Relaxed structures: P63/mmc Ti2AlN(0001) on P63/mmc Ti2GaN(0001)

1 cell of Ti2AlN(0001) on 1 of Ti2GaN(0001), with [1-210] along [11-20]; the film is strained by +0.6% and +0.6% in the plane and −0.3% along its normal. The learned potential PET-MAD placed the film on the substrate, for up to three pairs of terminations. DFT then relaxed up to 6 Å on each side of the interface, with the rest of the substrate held and the rest of the film rigid, and the same atoms of each slab alone.

The interface (2 Al, 2 Ga, 4 N and 8 Ti atoms), relaxed in r2SCAN+rVV10:
16
Lattice="2.993 0 0 -1.4965 2.592 0 0 0 38.4" pbc="T T F"
Ga -0.003 1.727 6.854
Ti 1.493 0.864 9.011
N 2.988 0.001 10.164
Ti -0.005 1.729 11.32
Ga 1.496 0.864 13.454
Ti 0.006 1.724 15.59
N -1.491 2.588 16.736
Ti 1.502 0.86 17.901
Ti -0.015 1.727 20.326
N 2.976 0 21.488
Ti 1.481 0.863 22.646
Al -0.011 1.725 24.869
Ti 1.485 0.86 27.072
N 1.484 2.588 28.224
Ti -0.01 1.724 29.391
Al 1.489 0.861 31.616

The strained slab of P63/mmc Ti2AlN(0001) alone (2 Al, 2 N and 4 Ti atoms), relaxed in r2SCAN+rVV10:
8
Lattice="2.993 0 0 -1.4965 2.592 0 0 0 25.6" pbc="T T F"
Ti -0.001 1.717 7.169
N 1.491 2.583 8.289
Ti 1.489 0.857 9.444
Al -0.004 1.72 11.681
Ti 1.491 0.855 13.883
N 1.491 2.583 15.035
Ti -0.004 1.719 16.203
Al 1.495 0.856 18.427

The interface (2 Al, 2 Ga, 4 N and 8 Ti atoms), relaxed in r2SCAN+rVV10:
16
Lattice="2.993 0 0 -1.4965 2.592 0 0 0 38.4" pbc="T T F"
Ti 0.001 1.725 7.011
N 0.001 0.001 8.154
Ti 1.498 0.864 9.299
Ga 0 1.728 11.433
Ti 1.497 0.864 13.572
N -1.492 2.591 14.728
Ti 0.007 1.725 15.881
Ga 1.502 0.863 18.022
Ti 0.006 1.728 20.164
N 0.006 0 21.311
Ti 1.503 0.864 22.47
Al 0.003 1.731 24.699
Ti 1.498 0.866 26.901
N 0.001 0.002 28.054
Ti 0.003 1.73 29.221
Al 1.502 0.867 31.445

The interface (2 Al, 2 Ga, 4 N and 8 Ti atoms), relaxed in r2SCAN+rVV10:
16
Lattice="2.993 0 0 -1.4965 2.592 0 0 0 38.4" pbc="T T F"
Ga -0.003 1.727 6.971
Ti 1.493 0.864 9.128
N 2.988 0.001 10.281
Ti -0.005 1.729 11.437
Ga 1.496 0.864 13.572
Ti -0.004 1.731 15.713
N 2.989 0.003 16.857
Ti 1.494 0.866 18.014
Al 0 1.729 20.234
Ti 1.495 0.866 22.446
N -0.001 0.002 23.606
Ti 0.001 1.729 24.768
Al 1.498 0.864 26.983
Ti 0.003 1.728 29.205
N 0.001 0.001 30.346
Ti 1.502 0.864 31.491

The strained slab of P63/mmc Ti2AlN(0001) alone (2 Al, 2 N and 4 Ti atoms), relaxed in r2SCAN+rVV10:
8
Lattice="2.993 0 0 -1.4965 2.592 0 0 0 25.6" pbc="T T F"
Al 0 1.729 7.159
Ti 1.502 0.862 9.369
N -1.491 2.59 10.548
Ti 0.005 1.727 11.707
Al 1.502 0.863 13.92
Ti 0.007 1.727 16.142
N -1.492 2.592 17.282
Ti 1.506 0.863 18.427
